Relaxed structures: R-3m B6O(01-12) on Fm-3m ZrO2(110)

2 cells of B6O(01-12) on 3 of ZrO2(110), with [01-1-1] along [001]; the film is strained by +0.3% and −1.0% in the plane and +0.2% along its normal. The learned potential PET-MAD placed the film on the substrate, for up to three pairs of terminations. DFT then relaxed up to 6 Å on each side of the interface, with the rest of the substrate held and the rest of the film rigid, and the same atoms of each slab alone.

The interface (120 B, 86 O and 33 Zr atoms), relaxed in r2SCAN+rVV10:
239
Lattice="0 5.0807 0 -10.7778 0 0 0 0 50.4" pbc="T T F"
O -8.981 1.227 6.561
O -5.389 1.227 6.561
O -1.796 1.227 6.561
O -8.982 3.863 6.561
O -5.389 3.863 6.561
O -1.797 3.863 6.561
Zr -7.184 5.079 6.825
Zr -3.592 5.079 6.825
Zr 0.001 5.079 6.825
Zr -8.98 2.539 8.215
Zr -5.387 2.539 8.215
Zr -1.795 2.539 8.215
O -7.184 1.272 8.398
O -3.592 1.272 8.398
O 0.001 1.272 8.398
O -10.776 3.796 8.397
O -7.184 3.796 8.397
O -3.591 3.796 8.397
O -8.981 1.271 10.191
O -5.388 1.271 10.191
O -1.796 1.271 10.191
O -8.981 3.819 10.192
O -5.389 3.819 10.192
O -1.796 3.819 10.192
Zr -7.186 0 10.265
Zr -3.593 0 10.265
Zr 0 0 10.265
O -7.185 1.27 11.98
O -3.593 1.27 11.98
O 0 1.27 11.98
Zr -8.982 2.54 11.98
Zr -5.389 2.54 11.98
Zr -1.796 2.54 11.98
O -7.185 3.811 11.98
O -3.593 3.811 11.98
O 0 3.811 11.98
Zr -7.185 0 13.776
Zr -3.593 0 13.776
Zr 0 0 13.776
O -8.982 1.27 13.776
O -5.389 1.27 13.776
O -1.796 1.27 13.776
O -8.982 3.811 13.776
O -5.389 3.811 13.776
O -1.796 3.811 13.776
O -7.185 1.27 15.573
O -3.593 1.27 15.573
O 0 1.27 15.573
Zr -8.982 2.54 15.573
Zr -5.389 2.54 15.573
Zr -1.796 2.54 15.573
O -7.185 3.811 15.573
O -3.593 3.811 15.573
O 0 3.811 15.573
Zr -7.185 0 17.369
Zr -3.593 0 17.369
Zr 0 0 17.369
O -8.982 1.27 17.369
O -5.389 1.27 17.369
O -1.796 1.27 17.369
O -8.982 3.811 17.369
O -5.389 3.811 17.369
O -1.796 3.811 17.369
O -7.185 1.27 19.165
O -3.593 1.27 19.165
O 0 1.27 19.165
Zr -8.982 2.54 19.165
Zr -5.389 2.54 19.165
Zr -1.796 2.54 19.165
O -7.185 3.811 19.165
O -3.593 3.811 19.165
O 0 3.811 19.165
O -1.766 4.094 20.641
O -8.964 1.29 20.895
O -5.365 3.892 20.92
Zr -3.549 5.031 20.914
Zr -0.048 0.014 20.988
Zr -7.175 0.056 20.964
O -5.331 1.334 21.02
O -9.097 3.831 21.061
O -1.891 1.472 21.21
O -3.426 3.61 22.479
O -7.123 3.752 22.6
O -7.24 1.281 22.745
Zr -8.921 2.501 22.703
Zr -5.283 2.695 22.713
O -10.637 1.247 22.842
O -0.473 3.892 22.828
Zr -1.851 2.443 23.083
O -3.71 1.241 23.372
O -9.087 4.052 23.999
O -5.335 4.078 24.233
Zr -7.219 4.925 24.414
Zr -10.71 5.019 24.563
O -2.09 4.189 24.869
O -0.965 1.695 25.023
Zr -3.969 0.226 25.149
O -8.922 1.264 25.088
O -5.927 1.308 25.296
B -7.54 3.455 26.135
B -2.248 3.548 26.175
B -8.42 1.953 26.284
B -1.445 2.042 26.338
B -6.626 1.987 26.375
B -3.184 2.064 26.442
O -10.326 4.082 26.57
O -4.889 4.218 26.859
B -9.029 3.484 27.063
B -6.144 3.526 27.183
B -0.775 3.531 27.161
B -3.668 3.554 27.246
B -7.574 1.029 27.579
B -2.234 1.079 27.588
B -7.605 4.428 27.606
B -2.203 4.485 27.67
B -9.018 1.981 28.009
B -0.778 2.006 28.039
B -6.166 2.008 28.087
B -3.63 2.044 28.113
O -10.296 1.356 28.482
O -4.893 1.414 28.562
B -8.518 3.521 28.824
B -6.728 3.527 28.867
B -1.288 3.538 28.863
B -3.068 3.561 28.904
B -7.61 2.016 29.082
B -2.191 2.036 29.114
B -10.29 0.687 29.826
B -4.902 0.69 29.847
B -9.4 4.255 30.075
B -5.801 4.258 30.084
B -4.007 4.268 30.101
B -0.395 4.26 30.088
O -7.602 1.326 30.41
O -2.204 1.33 30.418
B -8.877 0.714 30.875
B -6.318 0.711 30.872
B -3.488 0.714 30.875
B -0.929 0.711 30.872
B -10.296 1.672 31.341
B -4.907 1.672 31.341
B -10.289 3.341 31.312
B -4.9 3.341 31.312
B -8.876 4.304 31.786
B -6.317 4.299 31.78
B -3.487 4.304 31.786
B -0.928 4.299 31.78
O -7.594 3.678 32.231
O -2.206 3.678 32.231
B -9.405 0.755 32.573
B -5.799 0.753 32.573
B -4.016 0.755 32.573
B -0.41 0.753 32.573
B -10.295 4.326 32.824
B -4.906 4.326 32.824
B -7.594 2.981 33.547
B -2.205 2.981 33.547
B -8.488 1.475 33.795
B -6.702 1.475 33.798
B -3.099 1.475 33.795
B -1.313 1.475 33.798
O -10.293 3.631 34.14
O -4.904 3.631 34.14
B -9.012 3.006 34.587
B -6.182 3.009 34.59
B -3.623 3.006 34.587
B -0.793 3.009 34.59
B -7.595 0.555 35.027
B -2.206 0.555 35.027
B -7.601 3.967 35.056
B -2.212 3.967 35.056
B -9.011 1.513 35.495
B -6.181 1.518 35.501
B -3.622 1.513 35.495
B -0.792 1.518 35.501
O -10.289 0.892 35.946
O -4.9 0.892 35.946
B -8.493 3.048 36.288
B -6.71 3.05 36.288
B -3.104 3.048 36.288
B -1.321 3.05 36.288
B -7.6 1.54 36.539
B -2.211 1.54 36.539
B -10.288 0.195 37.262
B -4.899 0.195 37.262
B -9.396 3.77 37.514
B -5.793 3.77 37.511
B -4.007 3.77 37.514
B -0.404 3.77 37.511
O -7.598 0.845 37.855
O -2.209 0.845 37.855
B -8.877 0.223 38.305
B -6.318 0.22 38.303
B -3.488 0.223 38.305
B -0.929 0.22 38.303
B -10.289 2.85 38.742
B -4.9 2.85 38.742
B -10.296 1.181 38.772
B -4.907 1.181 38.772
B -8.876 3.813 39.216
B -6.317 3.808 39.21
B -3.487 3.813 39.216
B -0.928 3.808 39.21
O -7.597 3.182 39.653
O -2.208 3.182 39.653
B -9.395 0.267 40.004
B -5.801 0.264 40.003
B -4.007 0.267 40.004
B -0.412 0.264 40.003
B -10.293 3.837 40.237
B -4.904 3.837 40.237
B -7.598 2.488 40.972
B -2.209 2.488 40.972
B -8.478 0.986 41.218
B -6.719 0.983 41.218
B -3.089 0.986 41.218
B -1.33 0.983 41.218
O -10.293 3.124 41.534
O -4.904 3.124 41.534
B -9.036 2.509 41.987
B -6.159 2.51 41.988
B -3.647 2.509 41.987
B -0.77 2.51 41.988
B -7.598 0.04 42.454
B -2.209 0.04 42.454
B -7.597 3.488 42.483
B -2.208 3.488 42.483
B -9.089 0.942 42.92
B -6.108 0.943 42.926
B -3.7 0.942 42.92
B -0.719 0.943 42.926
O -10.292 0.321 43.271
O -4.903 0.321 43.271
B -8.407 2.443 43.589
B -6.788 2.442 43.589
B -3.018 2.443 43.589
B -1.399 2.442 43.589
B -7.598 1.067 43.85
B -2.209 1.067 43.85

The strained slab of R-3m B6O(01-12) alone (120 B and 20 O atoms), relaxed in r2SCAN+rVV10:
140
Lattice="0 5.0807 0 -10.7778 0 0 0 0 30.72" pbc="T T F"
B -7.597 3.487 6.563
B -2.208 3.487 6.563
B -8.395 2.133 6.81
B -6.799 2.133 6.81
B -3.006 2.133 6.809
B -1.41 2.133 6.809
O -10.291 4.218 7.09
O -4.902 4.218 7.09
B -9.088 3.621 7.467
B -6.106 3.621 7.466
B -3.699 3.621 7.467
B -0.717 3.621 7.466
B -7.597 1.086 7.929
B -2.208 1.086 7.929
B -7.597 4.532 7.956
B -2.208 4.532 7.956
B -9.037 2.056 8.402
B -6.157 2.056 8.402
B -3.648 2.057 8.402
B -0.768 2.056 8.402
O -10.291 1.437 8.858
O -4.902 1.436 8.858
B -8.478 3.586 9.173
B -6.715 3.586 9.172
B -3.09 3.586 9.173
B -1.326 3.586 9.172
B -7.597 2.078 9.427
B -2.208 2.078 9.427
B -10.292 0.729 10.158
B -4.903 0.729 10.158
B -9.398 4.301 10.401
B -5.794 4.301 10.399
B -4.009 4.301 10.401
B -0.405 4.301 10.399
O -7.598 1.373 10.738
O -2.209 1.373 10.738
B -8.877 0.753 11.192
B -6.319 0.751 11.19
B -3.489 0.753 11.192
B -0.93 0.751 11.19
B -10.29 3.38 11.63
B -4.901 3.38 11.63
B -10.297 1.712 11.659
B -4.908 1.712 11.659
B -8.877 4.343 12.103
B -6.317 4.339 12.097
B -3.488 4.343 12.103
B -0.929 4.339 12.097
O -7.595 3.717 12.548
O -2.206 3.717 12.548
B -9.405 0.795 12.89
B -5.8 0.793 12.891
B -4.017 0.795 12.89
B -0.411 0.793 12.891
B -10.296 4.365 13.142
B -4.907 4.365 13.142
B -7.595 3.02 13.865
B -2.206 3.02 13.865
B -8.488 1.514 14.113
B -6.702 1.515 14.116
B -3.099 1.514 14.113
B -1.313 1.515 14.116
O -10.294 3.671 14.457
O -4.905 3.671 14.457
B -9.013 3.046 14.905
B -6.183 3.048 14.907
B -3.624 3.046 14.905
B -0.794 3.048 14.907
B -7.596 0.594 15.345
B -2.207 0.594 15.345
B -7.602 4.006 15.374
B -2.213 4.006 15.374
B -9.012 1.553 15.812
B -6.182 1.558 15.819
B -3.623 1.553 15.812
B -0.793 1.558 15.819
O -10.29 0.931 16.263
O -4.901 0.931 16.263
B -8.494 3.087 16.606
B -6.711 3.089 16.606
B -3.105 3.087 16.606
B -1.322 3.089 16.606
B -7.601 1.58 16.857
B -2.212 1.58 16.857
B -10.289 0.234 17.58
B -4.9 0.234 17.58
B -9.397 3.809 17.831
B -5.794 3.809 17.828
B -4.008 3.809 17.831
B -0.405 3.809 17.828
O -7.599 0.885 18.173
O -2.21 0.885 18.173
B -8.877 0.262 18.622
B -6.319 0.26 18.62
B -3.489 0.262 18.622
B -0.93 0.26 18.62
B -10.297 1.221 19.089
B -4.908 1.221 19.089
B -10.29 2.889 19.06
B -4.901 2.889 19.06
B -6.317 3.847 19.527
B -0.929 3.847 19.527
B -8.877 3.852 19.534
B -3.488 3.852 19.534
O -7.598 3.222 19.971
O -2.209 3.222 19.971
B -9.396 0.306 20.322
B -5.802 0.304 20.321
B -4.007 0.306 20.322
B -0.413 0.304 20.321
B -10.294 3.876 20.554
B -4.905 3.876 20.554
B -7.599 2.527 21.29
B -2.21 2.527 21.29
B -8.478 1.025 21.536
B -6.72 1.023 21.535
B -3.09 1.025 21.536
B -1.331 1.023 21.535
O -10.294 3.163 21.851
O -4.905 3.163 21.851
B -9.037 2.549 22.305
B -6.16 2.549 22.306
B -3.648 2.549 22.305
B -0.771 2.549 22.306
B -7.599 0.08 22.771
B -2.21 0.08 22.771
B -7.598 3.528 22.8
B -2.209 3.528 22.8
B -9.09 0.981 23.238
B -6.109 0.982 23.244
B -3.701 0.981 23.238
B -0.72 0.982 23.244
O -10.293 0.361 23.588
O -4.904 0.361 23.588
B -8.407 2.482 23.906
B -6.789 2.481 23.906
B -3.018 2.482 23.906
B -1.4 2.481 23.906
B -7.599 1.107 24.167
B -2.21 1.107 24.167
